Relaxed structures: Fm-3m Rb2Te(111) on I-42d CuInSe2(103)

4 cells of Rb2Te(111) on 2 of CuInSe2(103), with [10-1] along [010]; the film is strained by +0.4% and −3.6% in the plane and +1.4% along its normal. The learned potential PET-MAD placed the film on the substrate, for up to three pairs of terminations. DFT then relaxed up to 6 Å on each side of the interface, with the rest of the substrate held and the rest of the film rigid, and the same atoms of each slab alone.

The interface (28 Cu, 28 In, 32 Rb, 56 Se and 16 Te atoms), relaxed in r2SCAN+rVV10:
160
Lattice="5.7861 0 0 0 20.8847 0 0 0 56" pbc="T T F"
Se 1.65 6.345 7.391
Se 4.543 16.787 7.391
Se 1.608 2.144 8.215
Se 4.501 12.586 8.215
In 0.486 4.49 8.45
In 3.379 14.932 8.45
Se 4.296 8.426 9.118
Se 1.403 18.868 9.118
In 0.384 0.287 9.444
In 3.277 10.73 9.444
Cu 2.697 6.506 9.49
Cu 5.59 16.948 9.49
Se 4.181 4.542 10.008
Se 1.288 14.984 10.008
Cu 2.765 2.543 10.29
Cu 5.658 12.985 10.29
Se 4.184 0.664 10.999
Se 1.291 11.106 10.999
In 5.771 8.8 11.208
In 2.878 19.242 11.208
Se 1.637 6.852 11.654
Se 4.53 17.294 11.654
In 5.75 4.88 12.06
In 2.857 15.322 12.06
Se 1.446 2.746 12.335
Se 4.339 13.188 12.335
Cu 5.784 0.86 12.811
Cu 2.89 11.302 12.811
Se 4.165 9.291 13.254
Se 1.272 19.734 13.254
Cu 2.893 7.282 13.656
Cu 0 17.724 13.656
Se 4.34 5.418 14.155
Se 1.446 15.86 14.155
In 2.893 3.263 14.46
In 0 13.705 14.46
Se 4.514 1.254 14.862
Se 1.621 11.696 14.862
In 0 9.687 15.265
In 2.893 20.129 15.265
Se 1.446 7.532 15.57
Se 4.34 17.974 15.57
Cu 0 5.668 16.069
Cu 2.893 16.11 16.069
Se 1.272 3.658 16.471
Se 4.165 14.1 16.471
Cu 0 1.649 16.873
Cu 2.893 12.091 16.873
Se 4.34 10.227 17.373
Se 1.446 20.669 17.373
In 2.893 8.072 17.678
In 0 18.514 17.678
Se 4.514 6.063 18.08
Se 1.621 16.505 18.08
In 2.893 4.053 18.482
In 0 14.495 18.482
Se 4.34 1.898 18.787
Se 1.446 12.341 18.787
Cu 2.893 0.034 19.287
Cu 0 10.477 19.287
Se 1.272 8.467 19.689
Se 4.165 18.909 19.689
Cu 0 6.458 20.091
Cu 2.893 16.9 20.091
Se 1.446 4.593 20.59
Se 4.34 15.036 20.59
In 0 2.439 20.895
In 2.893 12.881 20.895
Se 1.621 0.429 21.297
Se 4.514 10.872 21.297
In 2.893 8.862 21.7
In 0 19.305 21.7
Se 4.34 6.707 22.005
Se 1.446 17.15 22.005
Cu 2.893 4.843 22.504
Cu 0 15.286 22.504
Se 4.165 2.834 22.906
Se 1.272 13.276 22.906
Cu 2.893 0.824 23.308
Cu 0 11.267 23.308
Se 1.446 9.402 23.808
Se 4.34 19.845 23.808
In 0 7.248 24.113
In 2.893 17.69 24.113
Se 1.669 5.275 24.535
Se 4.511 15.684 24.537
In 0.064 3.228 24.883
In 2.829 13.69 24.975
Se 1.488 1.053 25.215
Se 4.308 11.542 25.209
Cu 2.829 9.699 25.816
Cu 5.779 20.054 25.806
Se 4.179 7.676 26.154
Se 1.389 18.088 26.203
Cu 2.736 5.693 26.691
Cu 5.531 16.201 26.717
Se 4.447 3.877 26.962
Se 1.293 14.274 27.02
In 3.039 1.653 27.263
In 3.825 18.341 27.253
In 0.658 7.861 27.459
In 5.545 12.098 27.46
Se 1.615 10.227 27.858
Se 4.793 20.683 27.961
Cu 0.711 4.01 28.168
Cu 3.256 14.526 28.354
Se 1.708 6.039 28.84
Se 4.421 16.482 28.874
Se 1.716 2.194 29.337
Se 4.032 12.6 29.488
Cu 0.157 0.57 29.969
Cu 2.184 11.28 30.041
Rb 3.753 8.455 30.585
Rb 0.715 14.551 30.82
Rb 3.058 19.239 30.905
Rb 0.131 4.037 31.46
Te 0.956 10.608 32.077
Te 0.038 0.144 32.412
Te 3.464 15.985 32.545
Te 3.138 5.618 32.673
Rb 3.774 12.484 33.297
Rb 3.008 2.084 33.541
Rb 0.364 7.442 33.772
Rb 0.506 17.676 33.767
Rb 0.491 0.242 36.131
Rb 3.384 5.463 36.131
Rb 0.491 10.684 36.131
Rb 3.384 15.906 36.131
Te 3.382 2.01 37.4
Te 0.489 7.231 37.4
Te 3.382 12.453 37.4
Te 0.489 17.674 37.4
Rb 0.488 3.779 38.673
Rb 3.381 9 38.673
Rb 0.488 14.222 38.673
Rb 3.381 19.443 38.673
Rb 3.384 1.982 41.102
Rb 0.491 7.204 41.102
Rb 3.384 12.425 41.102
Rb 0.491 17.646 41.102
Te 0.489 3.751 42.371
Te 3.382 8.972 42.371
Te 0.489 14.193 42.371
Te 3.382 19.414 42.371
Rb 0.488 0.298 43.644
Rb 3.381 5.52 43.644
Rb 0.488 10.741 43.644
Rb 3.381 15.962 43.644
Rb 0.497 3.718 46.051
Rb 3.39 8.939 46.051
Rb 0.497 14.16 46.051
Rb 3.39 19.381 46.051
Te 0.491 0.261 47.363
Te 3.384 5.482 47.363
Te 0.491 10.704 47.363
Te 3.384 15.925 47.363
Rb 3.382 2.026 48.607
Rb 0.489 7.247 48.607
Rb 3.382 12.468 48.607
Rb 0.489 17.689 48.607

The strained slab of Fm-3m Rb2Te(111) alone (32 Rb and 16 Te atoms), relaxed in r2SCAN+rVV10:
48
Lattice="5.7861 0 0 0 20.8847 0 0 0 30.72" pbc="T T F"
Rb 0.485 3.733 6.639
Rb 3.378 8.954 6.639
Rb 0.485 14.176 6.639
Rb 3.378 19.397 6.639
Te 0.482 0.275 7.884
Te 3.375 5.496 7.884
Te 0.482 10.717 7.884
Te 3.375 15.938 7.884
Rb 3.377 2.042 9.198
Rb 0.484 7.263 9.198
Rb 3.377 12.485 9.198
Rb 0.484 17.706 9.198
Rb 0.49 0.235 11.604
Rb 3.383 5.456 11.604
Rb 0.49 10.677 11.604
Rb 3.383 15.898 11.604
Te 3.381 2.003 12.874
Te 0.488 7.224 12.874
Te 3.381 12.445 12.874
Te 0.488 17.667 12.874
Rb 0.487 3.772 14.147
Rb 3.38 8.993 14.147
Rb 0.487 14.214 14.147
Rb 3.38 19.436 14.147
Rb 3.383 1.975 16.576
Rb 0.49 7.196 16.576
Rb 3.383 12.418 16.576
Rb 0.49 17.639 16.576
Te 0.488 3.743 17.845
Te 3.381 8.965 17.845
Te 0.488 14.186 17.845
Te 3.381 19.407 17.845
Rb 0.487 0.291 19.118
Rb 3.38 5.512 19.118
Rb 0.487 10.734 19.118
Rb 3.38 15.955 19.118
Rb 0.496 3.711 21.525
Rb 3.389 8.932 21.525
Rb 0.496 14.153 21.525
Rb 3.389 19.374 21.525
Te 0.49 0.254 22.837
Te 3.383 5.475 22.837
Te 0.49 10.696 22.837
Te 3.383 15.918 22.837
Rb 3.381 2.019 24.081
Rb 0.488 7.24 24.081
Rb 3.381 12.461 24.081
Rb 0.488 17.682 24.081

The interface (28 Cu, 28 In, 32 Rb, 56 Se and 16 Te atoms), relaxed in r2SCAN+rVV10:
160
Lattice="5.7861 0 0 0 20.8847 0 0 0 56" pbc="T T F"
Se 4.511 4.413 7.16
Se 1.618 14.855 7.16
Se 4.524 0.731 7.955
Cu 2.993 5.796 8.024
Se 1.631 11.174 7.955
Cu 0.1 16.239 8.024
Cu 3.322 2.751 8.37
Cu 0.429 13.194 8.37
In 0.45 9.316 9.099
In 3.343 19.758 9.099
Se 1.503 6.925 9.276
Se 4.396 17.367 9.276
In 5.68 4.821 9.397
In 2.787 15.263 9.397
Se 1.427 2.701 9.802
Se 4.32 13.143 9.802
Cu 5.545 0.83 10.108
Cu 2.652 11.273 10.108
Se 4.167 9.345 10.668
Se 1.274 19.787 10.668
Cu 2.996 7.281 11.159
Cu 0.103 17.723 11.159
Se 4.365 5.368 11.611
Se 1.472 15.81 11.611
In 2.863 3.25 11.896
In 5.756 13.693 11.896
Se 4.518 1.246 12.282
Se 1.625 11.688 12.282
In 0 9.687 12.718
In 2.893 20.129 12.718
Se 1.446 7.532 13.023
Se 4.34 17.974 13.023
Cu 0 5.668 13.522
Cu 2.893 16.11 13.522
Se 1.272 3.658 13.924
Se 4.165 14.1 13.924
Cu 0 1.649 14.326
Cu 2.893 12.091 14.326
Se 4.34 10.227 14.826
Se 1.446 20.669 14.826
In 2.893 8.072 15.131
In 0 18.514 15.131
Se 4.514 6.063 15.533
Se 1.621 16.505 15.533
In 2.893 4.053 15.935
In 0 14.495 15.935
Se 4.34 1.898 16.24
Se 1.446 12.341 16.24
Cu 2.893 0.034 16.739
Cu 0 10.477 16.739
Se 1.272 8.467 17.142
Se 4.165 18.909 17.142
Cu 0 6.458 17.544
Cu 2.893 16.9 17.544
Se 1.446 4.593 18.043
Se 4.34 15.036 18.043
In 0 2.439 18.348
In 2.893 12.881 18.348
Se 1.621 0.429 18.75
Se 4.514 10.872 18.75
In 2.893 8.862 19.152
In 0 19.305 19.152
Se 4.34 6.707 19.457
Se 1.446 17.15 19.457
Cu 2.893 4.843 19.957
Cu 0 15.286 19.957
Se 4.165 2.834 20.359
Se 1.272 13.276 20.359
Cu 2.893 0.824 20.761
Cu 0 11.267 20.761
Se 1.446 9.402 21.261
Se 4.34 19.845 21.261
In 0 7.248 21.566
In 2.893 17.69 21.566
Se 1.621 5.238 21.968
Se 4.514 15.681 21.968
In 0 3.229 22.37
In 2.893 13.671 22.37
Se 1.446 1.074 22.675
Se 4.34 11.517 22.675
Cu 2.893 9.652 23.174
Cu 0 20.095 23.174
Se 4.165 7.643 23.576
Se 1.272 18.085 23.576
Cu 2.865 5.651 24.065
Cu 5.772 16.082 24.058
Se 4.255 3.704 24.457
Se 1.42 14.155 24.468
In 2.748 1.589 24.904
In 5.69 12.057 24.891
Se 1.669 10.115 25.156
Se 4.516 20.557 25.171
In 0.06 8.16 25.538
In 2.912 18.598 25.554
Se 4.021 16.204 25.74
Se 1.183 5.771 25.824
Cu 5.543 3.87 26.501
Cu 2.841 14.136 26.456
Se 1.133 1.924 26.928
In 3.41 6.031 27.045
Se 4.261 12.314 27.047
In 0.313 16.639 27.094
Cu 2.895 10.315 27.212
Cu 5.535 20.833 27.388
Se 4.31 8.367 27.61
Se 1.313 18.925 27.568
Se 1.429 14.741 28.299
Se 4.306 4.186 28.53
In 2.68 2.041 29.099
Se 1.761 10.499 29.244
In 0.247 12.493 29.211
Se 4.166 0.019 29.298
Rb 0.845 7.462 30.081
Rb 3.459 15.257 30.74
Rb 1.153 19.538 30.842
Te 1.462 2.345 31.682
Rb 4.329 4.225 31.724
Te 0.158 13.172 31.937
Rb 3.117 10.901 32.364
Te 3.877 7.48 32.497
Te 3.915 18.068 32.635
Rb 4.236 0.53 33.22
Rb 0.955 16.317 33.741
Rb 1.045 6.039 33.834
Rb 0.99 2.483 36.098
Rb 3.883 7.704 36.098
Rb 0.99 12.925 36.098
Rb 3.883 18.146 36.098
Te 3.881 0.715 37.368
Te 0.988 5.936 37.368
Te 3.881 11.157 37.368
Te 0.988 16.378 37.368
Rb 3.88 4.167 38.641
Rb 0.987 9.388 38.641
Rb 3.88 14.609 38.641
Rb 0.987 19.83 38.641
Rb 3.883 0.743 41.069
Rb 0.99 5.964 41.069
Rb 3.883 11.185 41.069
Rb 0.99 16.406 41.069
Te 3.881 4.195 42.339
Te 0.988 9.416 42.339
Te 3.881 14.638 42.339
Te 0.988 19.859 42.339
Rb 0.987 2.426 43.612
Rb 3.88 7.648 43.612
Rb 0.987 12.869 43.612
Rb 3.88 18.09 43.612
Rb 3.889 4.228 46.019
Rb 0.996 9.449 46.019
Rb 3.889 14.671 46.019
Rb 0.996 19.892 46.019
Te 0.99 2.464 47.331
Te 3.883 7.685 47.331
Te 0.99 12.906 47.331
Te 3.883 18.127 47.331
Rb 3.881 0.699 48.575
Rb 0.988 5.92 48.575
Rb 3.881 11.142 48.575
Rb 0.988 16.363 48.575
